Relaxed surfaces of Hf2MoTl (P4/mmm)

Miller indices refer to the conventional cell with roughly a = 3.4 Å, c = 6.9 Å. A slab's termination, or an adsorbate's site, needn't be the most stable one. Unless it was free, the lattice is the bulk crystal's, which may come from another functional.

A (102) slab (8 Hf, 4 Mo and 4 Tl atoms), relaxed in r2SCAN:
16
Lattice="3.4634 0 0 0 9.6621 0 0 0 22.5064" pbc="T T F"
Tl 1.732 3.45 7.294
Hf 0 0.729 7.441
Hf 0 6.151 7.81
Mo 1.732 8.332 7.861
Tl 1.732 1.173 9.894
Hf 0 8.234 10.04
Hf 0 3.725 10.097
Mo 1.732 5.957 10.113
Mo 1.732 3.436 12.394
Hf 0 5.668 12.41
Hf 0 1.159 12.467
Tl 1.732 8.22 12.612
Mo 1.732 1.061 14.645
Hf 0 3.241 14.697
Hf 0 8.664 15.066
Tl 1.732 5.942 15.213

A (102) slab with N added as an adsorbate (16 Hf, 8 Mo, 1 N and 8 Tl atoms), relaxed in r2SCAN with the first 16 atoms held:
33
Lattice="6.9267 0 0 0 9.6621 0 0 0 22.5064" pbc="T T F"
Tl 1.732 3.45 6.044
Tl 5.195 3.45 6.044
Hf 0 0.729 6.191
Hf 3.463 0.729 6.191
Hf 0 6.151 6.56
Hf 3.463 6.151 6.56
Mo 1.732 8.332 6.611
Mo 5.195 8.332 6.611
Tl 1.732 1.173 8.644
Tl 5.195 1.173 8.644
Hf 0 3.725 8.847
Hf 3.463 3.725 8.847
Hf 0 8.234 8.79
Hf 3.463 8.234 8.79
Mo 1.732 5.957 8.863
Mo 5.195 5.957 8.863
Mo 5.195 3.421 11.091
Mo 1.732 3.465 11.14
Hf 3.526 5.67 11.163
Hf 6.864 5.67 11.163
Hf 0.009 1.156 11.272
Hf 3.454 1.156 11.272
Tl 1.732 8.197 11.317
Tl 5.195 8.247 11.378
Mo 5.195 1.111 13.379
Hf 3.577 3.371 13.446
Hf 6.813 3.371 13.446
Mo 1.731 1.29 13.471
Tl 1.732 5.888 13.689
Hf 0.004 8.556 13.882
Hf 3.459 8.556 13.883
Tl 5.195 5.945 14.383
N 1.731 9.305 14.587

A (102) slab with N added as an adsorbate (16 Hf, 8 Mo, 1 N and 8 Tl atoms), relaxed in r2SCAN with the first 16 atoms held:
33
Lattice="6.9267 0 0 0 9.6621 0 0 0 22.5064" pbc="T T F"
Tl 1.732 3.45 6.044
Tl 5.195 3.45 6.044
Hf 0 0.729 6.191
Hf 3.463 0.729 6.191
Hf 0 6.151 6.56
Hf 3.463 6.151 6.56
Mo 1.732 8.332 6.611
Mo 5.195 8.332 6.611
Tl 1.732 1.173 8.644
Tl 5.195 1.173 8.644
Hf 0 3.725 8.847
Hf 3.463 3.725 8.847
Hf 0 8.234 8.79
Hf 3.463 8.234 8.79
Mo 1.732 5.957 8.863
Mo 5.195 5.957 8.863
Mo 1.73 3.429 11.13
Mo 5.197 3.429 11.13
Hf 3.463 5.671 11.149
Hf 0 1.179 11.157
Hf 3.463 1.169 11.158
Hf 0 5.65 11.189
Tl 1.696 8.237 11.378
Tl 5.231 8.237 11.378
Mo 1.748 1.087 13.439
Mo 5.179 1.087 13.439
Hf 3.463 3.283 13.42
Hf 0 3.189 13.648
Hf 3.463 8.588 13.773
Tl 1.712 5.944 13.989
Tl 5.214 5.944 13.989
Hf 0 8.73 13.994
N 0 1.116 14.513

A (102) slab (16 Hf, 8 Mo and 8 Tl atoms), relaxed in r2SCAN with the first 16 atoms held:
32
Lattice="6.9267 0 0 0 9.6621 0 0 0 22.5064" pbc="T T F"
Tl 1.732 3.45 6.044
Tl 5.195 3.45 6.044
Hf 0 0.729 6.191
Hf 3.463 0.729 6.191
Hf 0 6.151 6.56
Hf 3.463 6.151 6.56
Mo 1.732 8.332 6.611
Mo 5.195 8.332 6.611
Tl 1.732 1.173 8.644
Tl 5.195 1.173 8.644
Hf 0 3.725 8.847
Hf 3.463 3.725 8.847
Hf 0 8.234 8.79
Hf 3.463 8.234 8.79
Mo 1.732 5.957 8.863
Mo 5.195 5.957 8.863
Mo 1.732 3.44 11.139
Mo 5.195 3.437 11.137
Hf 0.002 1.16 11.215
Hf 3.461 1.16 11.215
Hf 3.464 5.667 11.163
Hf 6.926 5.667 11.163
Tl 1.732 8.216 11.361
Tl 5.195 8.217 11.36
Mo 1.731 1.073 13.398
Mo 5.195 1.075 13.401
Hf 3.471 3.246 13.443
Hf 6.919 3.247 13.443
Hf 3.465 8.676 13.811
Hf 6.925 8.676 13.81
Tl 1.732 5.95 13.985
Tl 5.195 5.944 14
